Relaxed structures from a DFT study of a proton bound to O at the head-to-tail 90° domain wall on (011) in polar orthorhombic (Pca21) HfO2

They can include metastable forms and reference structures, such as a clean host or a free molecule. Learned potentials proposed many of the starting structures, and made any amorphous part.

The defect with the wall at one place (HHf88O176, charge +1), relaxed in r2SCAN+rVV10:
265
Lattice="7.1141 5.2312 0 0 10.4624 0 3.5564 -0.0795 39.3342" pbc="T T T"
O 1.453 3.353 0.284
O 1.452 8.584 0.285
O 4.871 3.721 0.76
O 1.624 6.038 0.819
O 4.872 8.953 0.759
O 1.622 11.27 0.819
Hf 6.691 7.945 0.874
Hf 6.689 13.177 0.873
Hf 3.174 2.45 0.975
O 5.047 6.359 1.012
Hf 3.173 7.681 0.973
O 5.047 11.59 1.013
O 6.792 9.679 2.12
O 6.792 14.91 2.12
O 2.956 4.04 2.499
O 2.957 9.271 2.498
Hf 4.842 5.025 2.631
O 7.175 7.089 2.618
Hf 4.842 10.256 2.63
O 7.175 12.32 2.618
Hf 1.338 5.384 2.784
O 3.199 6.636 2.779
Hf 1.338 10.615 2.784
O 3.199 11.867 2.78
O 4.964 8.523 3.86
O 4.964 13.755 3.861
O 1.152 3.795 4.34
O 1.152 9.027 4.34
Hf 3.005 2.761 4.418
O 5.442 5.905 4.351
Hf 3.006 7.992 4.418
O 5.442 11.137 4.352
O 1.424 1.197 4.625
O 1.424 6.428 4.625
Hf 6.66 7.66 4.567
Hf 6.66 12.892 4.567
O 3.182 4.507 5.623
O 3.182 9.738 5.623
O 3.674 7.13 6.121
O 6.46 9.227 6.125
O 3.673 12.361 6.121
O 6.461 14.458 6.124
Hf 1.205 5.038 6.203
Hf 1.205 10.27 6.203
Hf 4.87 5.375 6.328
Hf 4.87 10.607 6.328
O 6.735 6.601 6.408
O 6.735 11.832 6.408
O 1.386 3.294 7.414
O 1.386 8.525 7.414
O 4.671 3.81 7.898
O 1.891 5.901 7.901
O 4.671 9.041 7.899
O 1.891 11.132 7.901
Hf 6.519 7.989 7.984
Hf 6.52 13.22 7.984
Hf 3.081 2.432 8.108
Hf 3.081 7.663 8.108
O 4.941 6.431 8.185
O 4.941 11.662 8.186
O 6.707 4.484 9.237
O 6.707 9.715 9.238
O 2.893 3.996 9.68
O 7.207 7.112 9.677
O 2.893 9.227 9.68
O 7.207 12.343 9.677
Hf 4.723 5.052 9.761
Hf 4.723 10.283 9.761
Hf 1.301 5.361 9.887
Hf 1.301 10.592 9.887
O 3.134 6.616 9.96
O 3.134 11.847 9.959
O 4.895 3.33 11.024
O 4.894 8.562 11.025
O 1.182 3.774 11.466
O 5.328 5.962 11.454
O 1.181 9.005 11.466
O 5.328 11.194 11.454
Hf 2.963 2.713 11.569
Hf 6.625 7.703 11.641
Hf 2.962 7.944 11.569
Hf 6.625 12.933 11.641
O 1.359 1.15 11.748
O 1.359 6.381 11.748
O 3.154 4.368 13.036
O 3.153 9.6 13.034
O 6.49 4.072 13.12
O 6.491 9.304 13.119
O 3.523 1.782 13.29
O 3.523 7.013 13.29
Hf 4.884 5.349 13.448
O 6.598 6.693 13.448
Hf 8.263 10.279 13.353
Hf 4.883 10.579 13.448
O 6.6 11.923 13.448
Hf 8.263 15.51 13.353
O 1.365 3.341 14.635
O 1.365 8.572 14.634
O 5.045 3.68 15.102
O 8.344 6.027 15.13
O 5.045 8.91 15.101
O 8.348 11.26 15.13
Hf 3.234 2.672 15.175
Hf 3.233 7.9 15.176
O 4.879 6.313 15.315
Hf 6.751 7.667 15.261
O 4.879 11.545 15.315
Hf 6.75 12.899 15.258
O 3.133 4.403 16.467
O 3.132 9.634 16.463
O 6.96 4.028 16.828
O 6.959 9.259 16.828
O 2.772 1.82 16.941
Hf 5.076 5.003 16.934
O 2.775 7.051 16.944
Hf 5.075 10.232 16.932
Hf 8.588 5.361 17.079
O 6.725 6.629 17.077
Hf 8.587 10.591 17.079
O 6.726 11.86 17.075
O 4.962 3.277 18.201
O 4.961 8.508 18.205
O 4.496 5.886 18.678
Hf 6.914 7.965 18.72
O 8.763 8.995 18.669
O 4.488 11.113 18.674
Hf 6.918 13.2 18.709
O 8.765 14.23 18.668
Hf 3.264 2.405 18.867
O 8.486 6.394 18.934
Hf 3.263 7.636 18.871
O 8.488 11.626 18.934
O 6.737 4.471 19.967
O 6.738 9.705 19.965
O 6.25 7.105 20.448
O 6.243 12.332 20.43
O 3.456 3.974 20.452
Hf 8.711 5.016 20.509
O 3.453 9.204 20.453
Hf 8.713 10.242 20.506
Hf 5.049 5.356 20.634
Hf 5.043 10.576 20.628
O 3.171 1.355 20.719
O 3.175 6.584 20.722
O 8.525 8.504 21.747
O 8.525 13.73 21.731
O 5.243 3.788 22.235
O 8.021 5.883 22.227
O 5.242 9.014 22.236
O 8.026 11.106 22.222
Hf 3.394 2.742 22.284
Hf 3.388 7.97 22.293
Hf 6.827 7.638 22.413
Hf 6.826 12.859 22.37
O 4.96 6.404 22.507
O 4.96 11.633 22.492
O 3.192 4.494 23.518
O 3.193 9.728 23.497
O 2.695 1.891 24.007
O 7.044 3.98 23.991
O 2.678 7.116 24.017
O 7.024 9.211 24.021
Hf 5.169 5.024 24.073
Hf 5.167 10.258 24.071
Hf 8.629 5.388 24.186
Hf 8.609 10.587 24.192
O 6.748 6.598 24.293
O 6.751 11.826 24.254
O 4.992 3.262 25.289
O 4.974 8.511 25.311
Hf 7.038 13.249 25.728
O 4.468 5.884 25.785
O 8.816 9.04 25.801
O 4.464 11.101 25.791
O 8.847 14.288 25.761
Hf 6.964 7.986 25.858
Hf 3.28 2.398 25.972
Hf 3.287 7.627 25.977
O 8.532 6.421 26.076
O 8.498 11.667 26.088
O 6.75 4.476 27.037
O 6.756 9.776 27.081
O 6.183 12.42 27.529
O 3.519 3.948 27.565
Hf 8.72 5.019 27.649
O 6.262 7.12 27.565
O 3.456 9.178 27.581
H 5.564 2.691 27.693
Hf 8.762 10.242 27.651
Hf 5.071 5.384 27.762
O 3.206 6.569 27.848
Hf 5.012 10.501 27.778
O 3.22 1.341 27.855
O 8.551 8.489 28.84
O 8.523 13.713 28.841
O 5.304 3.743 29.317
O 5.256 8.986 29.346
O 8.028 11.113 29.341
Hf 3.404 2.722 29.445
O 8.038 5.87 29.351
Hf 3.394 7.945 29.444
O 4.995 6.387 29.634
Hf 6.852 7.622 29.565
O 5.042 11.616 29.608
Hf 6.896 12.852 29.682
O 3.228 4.485 30.602
O 3.213 9.716 30.607
O 7.067 3.943 31.144
O 9.839 7.09 31.13
O 7.056 9.182 31.118
O 9.801 12.327 31.129
Hf 5.2 5.005 31.222
Hf 5.192 10.228 31.218
Hf 8.645 5.345 31.354
O 6.785 6.557 31.418
Hf 8.644 10.555 31.357
O 6.788 11.776 31.461
O 5.014 3.242 32.396
O 5.003 8.474 32.394
O 4.496 5.858 32.897
O 8.843 9.003 32.891
O 4.495 11.086 32.905
O 8.844 14.24 32.904
Hf 6.987 7.948 33.003
Hf 6.994 13.184 33.037
Hf 3.32 2.391 33.136
Hf 3.312 7.625 33.136
O 8.573 6.399 33.201
O 8.579 11.623 33.207
O 6.796 4.454 34.233
O 6.797 9.681 34.227
O 3.5 3.953 34.675
O 6.287 7.072 34.679
O 3.5 9.183 34.681
O 6.287 12.3 34.692
Hf 8.784 5.015 34.789
Hf 8.781 10.24 34.789
Hf 5.085 5.319 34.917
Hf 5.087 10.543 34.917
O 3.266 1.337 34.974
O 3.268 6.569 34.973
O 8.606 8.507 36.009
O 8.603 13.739 36.005
O 5.197 3.726 36.464
O 8.177 5.926 36.464
O 5.197 8.956 36.465
O 8.179 11.157 36.464
Hf 3.417 2.666 36.601
Hf 3.415 7.897 36.599
Hf 6.873 7.663 36.666
Hf 6.874 12.894 36.674
O 5.033 6.339 36.765
O 5.032 11.569 36.767
O 10.335 9.562 38.023
O 10.333 14.793 38.022
O 7.006 4.053 38.09
O 7.006 9.284 38.088
O 9.974 6.966 38.313
O 9.973 12.197 38.312
Hf 5.229 4.998 38.379
Hf 5.228 10.228 38.379
Hf 8.606 5.311 38.486
O 6.909 6.663 38.465
Hf 8.606 10.54 38.486
O 6.91 11.892 38.467

The defect with the wall at one place (HHf88O176, charge +1), relaxed in r2SCAN+rVV10:
265
Lattice="7.1141 5.2312 0 0 10.4624 0 3.5564 -0.0795 39.3342" pbc="T T T"
O 1.425 3.378 0.316
O 1.425 8.609 0.316
O 4.857 3.72 0.782
O 1.564 6.064 0.814
O 4.857 8.951 0.782
O 1.563 11.295 0.813
Hf 3.153 2.474 0.944
Hf 3.152 7.705 0.944
Hf 6.67 7.942 0.858
Hf 6.67 13.173 0.858
O 5.024 6.354 0.998
O 5.024 11.585 0.998
O 6.771 9.675 2.148
O 6.771 14.906 2.147
O 2.944 4.067 2.512
O 2.944 9.297 2.511
Hf 4.827 5.042 2.617
O 7.132 7.092 2.624
Hf 4.827 10.273 2.617
O 7.133 12.323 2.624
Hf 1.317 5.399 2.764
O 3.179 6.668 2.762
Hf 1.317 10.631 2.762
O 3.179 11.9 2.762
O 4.944 8.549 3.887
O 4.944 13.78 3.887
Hf 2.99 2.775 4.402
O 1.141 3.805 4.354
O 5.412 5.926 4.36
Hf 2.99 8.005 4.402
O 1.141 9.036 4.353
O 5.411 11.157 4.358
O 1.415 1.203 4.617
O 1.416 6.434 4.618
Hf 6.643 7.678 4.553
Hf 6.642 12.908 4.552
O 3.167 4.516 5.649
O 3.166 9.746 5.647
O 3.653 7.146 6.129
O 6.45 9.248 6.137
O 3.656 12.378 6.128
O 6.451 14.477 6.138
Hf 1.195 5.055 6.195
Hf 1.193 10.285 6.189
Hf 4.858 5.394 6.314
Hf 4.857 10.625 6.313
O 6.731 6.626 6.405
O 6.732 11.857 6.403
O 1.38 3.311 7.425
O 1.379 8.545 7.43
O 4.663 3.827 7.919
O 1.879 5.919 7.916
O 4.66 9.061 7.921
O 1.886 11.149 7.907
Hf 6.513 8.014 7.974
Hf 6.514 13.239 7.973
Hf 3.077 2.446 8.091
Hf 3.075 7.673 8.093
O 4.94 6.444 8.184
O 4.945 11.676 8.184
O 6.709 4.523 9.204
O 6.713 9.761 9.207
O 2.876 4.011 9.697
Hf 4.723 5.064 9.748
O 7.21 7.148 9.685
O 2.873 9.24 9.7
Hf 4.726 10.297 9.75
O 7.212 12.381 9.699
Hf 1.295 5.397 9.882
Hf 1.291 10.624 9.855
O 3.157 6.627 9.969
O 3.163 11.859 9.965
O 4.926 3.316 10.985
O 4.926 8.545 10.974
Hf 2.949 2.778 11.535
O 1.093 3.826 11.475
O 5.432 5.915 11.469
Hf 2.958 8.012 11.534
O 1.087 9.057 11.492
O 5.434 11.151 11.479
Hf 6.614 7.685 11.644
Hf 6.609 12.905 11.643
O 1.367 1.219 11.729
O 1.378 6.45 11.774
O 3.147 4.525 12.739
O 3.14 9.768 12.744
O 3.63 1.905 13.254
O 6.437 4.008 13.299
O 3.647 7.148 13.263
O 6.422 9.246 13.25
Hf 8.282 10.257 13.321
Hf 8.256 15.586 13.27
Hf 4.835 5.387 13.427
Hf 4.828 10.613 13.432
O 6.695 6.637 13.513
O 6.727 11.881 13.553
H 8.351 12.944 13.807
O 1.396 8.434 14.442
O 1.361 3.278 14.515
O 1.843 0.613 15.02
O 4.579 3.813 15.03
O 1.888 5.915 15.021
O 4.648 9.041 15.03
Hf 6.509 8.002 15.111
Hf 3.022 2.398 15.245
Hf 6.366 13.211 15.151
O 4.934 6.418 15.323
Hf 3.175 7.598 15.315
O 4.891 11.657 15.314
O 6.691 4.493 16.272
O 6.687 9.752 16.294
O 2.828 3.962 16.809
O 7.206 7.125 16.798
O 2.817 9.17 16.772
O 7.189 12.361 16.791
Hf 4.7 5.01 16.915
Hf 4.695 10.254 16.902
Hf 8.364 5.364 17.034
Hf 8.374 10.601 17.017
O 3.109 1.33 17.095
O 3.153 6.553 17.129
O 4.897 3.255 18.053
O 4.887 8.496 18.059
O 5.432 5.874 18.579
O 8.17 9.037 18.577
O 5.41 11.113 18.576
O 8.171 14.271 18.575
Hf 2.902 2.742 18.677
Hf 2.905 7.98 18.692
Hf 6.588 7.653 18.808
Hf 6.592 12.877 18.806
O 8.443 6.431 18.881
O 8.443 11.66 18.866
O 3.113 4.481 19.887
O 3.109 9.715 19.888
O 3.619 1.872 20.353
O 6.4 3.977 20.351
O 3.618 7.1 20.354
O 6.399 9.211 20.35
Hf 8.233 5.041 20.462
Hf 8.238 10.268 20.456
Hf 4.817 5.345 20.591
Hf 4.816 10.582 20.589
O 6.643 11.825 20.646
O 6.639 6.598 20.651
O 8.414 8.538 21.676
O 8.416 13.767 21.674
O 4.702 3.76 22.136
O 8.85 5.951 22.135
O 4.699 8.992 22.135
O 8.851 11.181 22.132
Hf 3.03 2.46 22.34
Hf 3.029 7.69 22.344
Hf 6.483 7.933 22.271
Hf 6.485 13.161 22.27
O 4.871 6.373 22.439
O 4.874 11.605 22.438
O 6.682 4.37 23.683
O 6.68 9.601 23.685
O 2.897 4.077 23.768
O 2.895 9.308 23.769
O 7.051 7.004 23.982
O 7.054 12.236 23.981
O 2.998 1.456 24.139
Hf 4.673 5.031 24.052
O 2.997 6.687 24.141
Hf 4.671 10.262 24.052
Hf 8.41 5.339 24.158
Hf 8.41 10.569 24.157
O 4.897 3.309 25.291
O 4.895 8.54 25.291
O 4.74 5.999 25.824
O 8.584 8.902 25.767
O 4.74 11.23 25.824
O 8.584 14.133 25.768
Hf 6.766 7.891 25.884
Hf 6.768 13.122 25.884
Hf 3.172 2.407 25.978
O 8.413 6.308 26.018
Hf 3.171 7.638 25.979
O 8.413 11.539 26.018
O 6.667 4.395 27.131
O 6.667 9.626 27.131
O 3.388 3.997 27.503
O 3.388 9.228 27.503
Hf 8.616 4.978 27.639
O 6.293 7.037 27.631
Hf 8.616 10.209 27.639
O 6.293 12.269 27.631
O 3.15 1.362 27.783
Hf 5.008 5.338 27.792
O 3.15 6.593 27.783
Hf 5.008 10.569 27.792
O 8.498 8.477 28.871
O 8.498 13.709 28.871
O 5.193 3.748 29.348
O 5.193 8.979 29.349
Hf 3.34 2.714 29.428
O 8.023 5.86 29.363
Hf 3.34 7.945 29.428
O 8.023 11.091 29.363
O 4.922 6.381 29.634
Hf 6.802 7.614 29.579
O 4.922 11.612 29.634
Hf 6.802 12.845 29.579
O 3.165 4.46 30.634
O 3.165 9.691 30.634
O 7 3.951 31.135
O 9.789 7.084 31.132
O 7 9.182 31.135
O 9.789 12.315 31.132
Hf 5.14 4.993 31.215
Hf 5.14 10.224 31.215
Hf 8.592 5.33 31.341
Hf 8.592 10.561 31.34
O 6.726 6.556 31.419
O 6.726 11.787 31.419
O 4.961 3.249 32.426
O 4.961 8.48 32.426
O 4.456 5.856 32.913
O 8.789 8.995 32.91
O 4.456 11.088 32.913
O 8.789 14.227 32.91
Hf 6.941 7.944 32.997
Hf 6.941 13.175 32.997
Hf 3.266 2.388 33.12
Hf 3.266 7.619 33.12
O 8.52 6.385 33.197
O 8.52 11.617 33.197
O 6.754 4.439 34.251
O 6.754 9.67 34.251
O 3.453 3.953 34.693
O 6.255 7.067 34.691
O 3.452 9.184 34.693
O 6.255 12.298 34.691
Hf 8.736 5.008 34.775
Hf 8.736 10.239 34.775
Hf 5.045 5.317 34.901
Hf 5.045 10.548 34.901
O 3.213 1.342 34.972
O 3.213 6.573 34.972
O 8.566 8.518 36.038
O 8.566 13.75 36.038
O 5.163 3.73 36.48
O 8.135 5.92 36.469
O 5.163 8.961 36.48
O 8.135 11.151 36.469
Hf 3.383 2.668 36.584
Hf 3.383 7.9 36.584
Hf 6.836 7.66 36.656
Hf 6.836 12.891 36.656
O 4.987 6.337 36.762
O 4.987 11.569 36.762
O 6.969 4.033 38.132
O 6.969 9.264 38.131
O 10.306 9.556 38.051
O 10.306 14.787 38.051
O 9.94 6.969 38.307
O 9.941 12.2 38.307
Hf 5.196 5.006 38.37
Hf 5.196 10.237 38.369
Hf 8.576 5.307 38.465
O 6.863 6.653 38.463
Hf 8.576 10.539 38.465
O 6.863 11.884 38.463

The defect with the wall at one place (HHf88O176, charge +1), relaxed in r2SCAN+rVV10:
265
Lattice="7.1141 5.2312 0 0 10.4624 0 3.5564 -0.0795 39.3342" pbc="T T T"
O 1.453 3.366 0.295
O 1.453 8.598 0.295
O 4.88 3.715 0.767
O 1.599 6.053 0.809
O 4.88 8.946 0.767
O 1.599 11.285 0.809
Hf 6.696 7.939 0.86
Hf 6.696 13.17 0.86
Hf 3.177 2.46 0.951
O 5.05 6.351 0.999
Hf 3.177 7.691 0.951
O 5.05 11.582 0.999
O 6.794 9.67 2.131
O 6.794 14.901 2.131
O 2.962 4.05 2.499
O 2.962 9.281 2.499
Hf 4.846 5.028 2.616
O 7.161 7.084 2.617
Hf 4.846 10.26 2.616
O 7.161 12.315 2.618
Hf 1.339 5.387 2.766
O 3.2 6.648 2.762
Hf 1.339 10.618 2.766
O 3.2 11.88 2.763
O 4.962 8.532 3.871
O 4.963 13.763 3.871
O 1.156 3.792 4.34
O 1.156 9.024 4.341
Hf 3.007 2.761 4.404
O 5.432 5.911 4.35
Hf 3.007 7.992 4.403
O 5.432 11.142 4.35
O 1.429 1.192 4.615
O 1.429 6.424 4.615
Hf 6.659 7.662 4.553
Hf 6.659 12.893 4.554
O 3.18 4.501 5.634
O 3.18 9.731 5.634
O 3.666 7.129 6.12
O 6.464 9.231 6.126
O 3.666 12.36 6.12
O 6.464 14.462 6.127
Hf 1.206 5.04 6.191
Hf 1.206 10.271 6.191
Hf 4.869 5.376 6.314
Hf 4.869 10.607 6.314
O 6.739 6.606 6.4
O 6.739 11.838 6.4
O 1.385 3.299 7.423
O 1.385 8.531 7.425
O 4.673 3.806 7.902
O 1.885 5.903 7.901
O 4.674 9.037 7.902
O 1.886 11.133 7.901
Hf 6.52 7.988 7.972
Hf 6.521 13.219 7.974
Hf 3.08 2.431 8.094
Hf 3.081 7.662 8.093
O 4.944 6.425 8.179
O 4.944 11.656 8.178
O 6.706 4.48 9.246
O 6.706 9.71 9.243
O 2.892 3.996 9.688
O 7.204 7.111 9.677
O 2.898 9.229 9.687
O 7.201 12.342 9.679
Hf 4.723 5.049 9.75
Hf 4.726 10.284 9.751
Hf 1.298 5.363 9.876
Hf 1.303 10.591 9.875
O 3.138 6.619 9.954
O 3.142 11.85 9.955
O 4.894 3.33 11.034
O 4.897 8.566 11.037
O 1.167 3.78 11.473
O 5.33 5.955 11.451
O 1.179 9.007 11.472
O 5.341 11.179 11.459
Hf 2.955 2.716 11.558
Hf 6.622 7.696 11.623
Hf 2.96 7.944 11.556
Hf 6.622 12.93 11.636
O 1.368 1.15 11.741
O 1.362 6.383 11.743
O 3.145 4.372 13.027
O 6.491 4.056 13.143
O 3.151 9.594 13.051
O 6.491 9.273 13.172
O 3.536 1.79 13.282
O 3.526 7.017 13.28
Hf 8.261 10.287 13.347
Hf 8.265 15.511 13.347
Hf 4.876 5.336 13.435
O 6.612 6.668 13.432
Hf 4.879 10.581 13.443
O 6.605 11.912 13.451
O 1.37 3.36 14.637
O 1.357 8.594 14.657
O 5.029 3.673 15.107
O 8.404 6.054 15.111
O 5.025 8.915 15.12
O 8.378 11.286 15.12
Hf 3.219 2.658 15.174
Hf 6.737 7.701 15.184
Hf 3.221 7.901 15.159
Hf 6.737 12.922 15.245
O 4.873 6.312 15.294
O 4.872 11.542 15.316
O 3.126 4.41 16.453
O 3.122 9.639 16.485
O 6.94 4.065 16.833
O 6.962 9.294 16.819
Hf 5.051 5.022 16.929
O 2.795 7.061 16.944
Hf 5.051 10.245 16.94
O 2.771 1.828 16.962
O 6.739 6.669 17.015
Hf 8.578 5.377 17.068
Hf 8.601 10.635 17.07
O 6.733 11.897 17.072
O 4.952 3.301 18.228
O 4.972 8.511 18.209
Hf 6.983 8.027 18.574
O 8.791 9.041 18.635
O 4.489 5.889 18.685
O 4.492 11.136 18.681
Hf 6.91 13.225 18.722
O 8.755 14.254 18.677
Hf 3.264 2.411 18.881
Hf 3.254 7.644 18.874
O 8.488 11.651 18.942
O 8.443 6.436 18.951
O 6.724 9.707 19.925
O 6.729 4.539 19.975
O 6.179 7.196 20.408
O 3.48 9.201 20.446
O 6.253 12.356 20.445
O 3.419 3.968 20.463
Hf 8.72 5.014 20.528
Hf 8.677 10.253 20.527
H 5.562 7.932 20.568
Hf 5.05 10.62 20.645
O 3.172 1.348 20.725
Hf 4.99 5.28 20.658
O 3.189 6.585 20.732
O 8.498 8.491 21.731
O 8.526 13.73 21.729
O 5.226 3.759 22.228
O 8.003 5.888 22.223
O 5.276 8.979 22.198
O 8.012 11.107 22.233
Hf 3.364 2.724 22.328
Hf 3.375 7.963 22.327
Hf 6.827 12.861 22.445
O 5.015 6.391 22.487
O 4.967 11.624 22.513
Hf 6.87 7.626 22.561
O 3.187 4.494 23.491
O 3.202 9.725 23.486
O 2.657 1.873 24.012
O 7.033 3.955 23.999
O 2.695 7.098 24.011
O 7.044 9.178 24.025
Hf 5.167 5 24.099
Hf 5.175 10.24 24.104
Hf 8.617 5.33 24.238
Hf 8.617 10.584 24.235
O 6.76 6.551 24.343
O 6.756 11.795 24.299
O 4.972 3.24 25.263
O 4.982 8.471 25.264
O 4.461 5.857 25.789
O 8.829 9.019 25.792
O 4.463 11.091 25.781
O 8.829 14.245 25.779
Hf 6.969 7.964 25.915
Hf 6.961 13.191 25.882
Hf 3.284 2.39 26.015
Hf 3.292 7.619 26.015
O 8.55 6.399 26.089
O 8.544 11.637 26.082
O 6.763 4.489 27.045
O 6.762 9.725 27.051
O 3.5 3.944 27.569
O 6.244 7.1 27.577
O 3.501 9.175 27.564
O 6.245 12.334 27.565
Hf 8.752 5 27.665
Hf 8.756 10.237 27.664
Hf 5.072 5.337 27.791
Hf 5.07 10.575 27.792
O 3.218 1.327 27.862
O 3.216 6.557 27.863
O 8.545 8.471 28.821
O 8.548 13.701 28.825
O 5.284 3.783 29.346
O 8.035 5.86 29.347
O 5.285 9.015 29.346
O 8.033 11.091 29.347
Hf 3.422 2.725 29.441
Hf 3.424 7.957 29.442
O 5 6.401 29.642
Hf 6.857 7.619 29.574
O 5 11.633 29.641
Hf 6.857 12.851 29.567
O 3.218 4.484 30.606
O 3.219 9.716 30.606
O 7.065 3.947 31.127
O 9.821 7.098 31.125
O 7.065 9.178 31.128
O 9.823 12.33 31.126
Hf 5.207 5.004 31.217
Hf 5.207 10.236 31.217
Hf 8.643 5.339 31.344
Hf 8.643 10.571 31.344
O 6.785 6.558 31.421
O 6.785 11.79 31.419
O 5.008 3.249 32.399
O 5.009 8.48 32.399
O 4.497 5.861 32.904
O 8.843 9.009 32.9
O 4.497 11.092 32.903
O 8.843 14.24 32.9
Hf 6.993 7.951 32.998
Hf 6.993 13.182 32.996
Hf 3.315 2.395 33.123
Hf 3.315 7.626 33.123
O 8.571 6.397 33.197
O 8.57 11.629 33.197
O 6.797 4.45 34.23
O 6.797 9.682 34.23
O 3.499 3.955 34.681
O 6.291 7.075 34.681
O 3.499 9.186 34.681
O 6.291 12.306 34.68
Hf 8.782 5.013 34.776
Hf 8.782 10.244 34.776
Hf 5.088 5.321 34.902
Hf 5.088 10.553 34.902
O 3.26 1.342 34.968
O 3.26 6.573 34.968
O 8.604 8.516 36.016
O 8.605 13.747 36.016
O 5.201 3.732 36.467
O 8.172 5.924 36.46
O 5.201 8.963 36.467
O 8.172 11.155 36.46
Hf 3.42 2.671 36.585
Hf 3.42 7.902 36.585
Hf 6.874 7.663 36.656
Hf 6.874 12.894 36.656
O 5.028 6.341 36.758
O 5.029 11.573 36.758
O 10.338 9.563 38.028
O 10.339 14.794 38.028
O 7.006 4.041 38.107
O 7.006 9.272 38.107
O 9.97 6.971 38.302
O 9.97 12.203 38.302
Hf 5.231 5.003 38.366
Hf 5.231 10.234 38.366
Hf 8.608 5.308 38.467
O 6.9 6.655 38.459
Hf 8.608 10.539 38.467
O 6.9 11.886 38.459
